Relaxed crystal structures

Mg2Zr5O12 (P-1), relaxed in r2SCAN:
{"group": "P-1", "cell": {"a": 6.071, "b": 6.171, "c": 12.417, "alpha": 99.52, "beta": 99.45, "gamma": 98.89}, "sites": [["Mg", "2i", 0.0965, 0.1372, 0.4097], ["Mg", "2i", 0.3614, 0.6789, 0.9538], ["Zr", "2i", 0.1135, 0.1457, 0.9116], ["Zr", "2i", 0.1784, 0.3908, 0.6808], ["Zr", "2i", 0.2011, 0.3858, 0.1798], ["Zr", "2i", 0.3646, 0.6998, 0.4491], ["Zr", "2i", 0.4868, 0.9929, 0.7523], ["O", "2i", 0.0529, 0.413, 0.8356], ["O", "2i", 0.0727, 0.8129, 0.4594], ["O", "2i", 0.0786, 0.8197, 0.9565], ["O", "2i", 0.0868, 0.4187, 0.3397], ["O", "2i", 0.1635, 0.064, 0.7106], ["O", "2i", 0.189, 0.0531, 0.1909], ["O", "2i", 0.3136, 0.421, 0.039], ["O", "2i", 0.3278, 0.4511, 0.5473], ["O", "2i", 0.4101, 0.674, 0.7813], ["O", "2i", 0.4265, 0.6816, 0.2847], ["O", "2i", 0.4347, 0.0829, 0.4101], ["O", "2i", 0.441, 0.1098, 0.9092]]}

MgSc2Zr4O12 (P-1), relaxed in r2SCAN:
{"group": "P-1", "cell": {"a": 6.138, "b": 6.074, "c": 6.185, "alpha": 99.24, "beta": 100.03, "gamma": 99.38}, "sites": [["Mg", "1a", 0, 0, 0], ["Sc", "2i", 0.6005, 0.1342, 0.2989], ["Zr", "2i", 0.2999, 0.6116, 0.1354], ["Zr", "2i", 0.1324, 0.2885, 0.606], ["O", "2i", 0.5782, 0.4294, 0.1784], ["O", "2i", 0.1748, 0.5631, 0.4186], ["O", "2i", 0.4279, 0.1834, 0.5743], ["O", "2i", 0.3206, 0.9329, 0.0846], ["O", "2i", 0.0764, 0.3217, 0.9306], ["O", "2i", 0.9289, 0.0742, 0.3224]]}
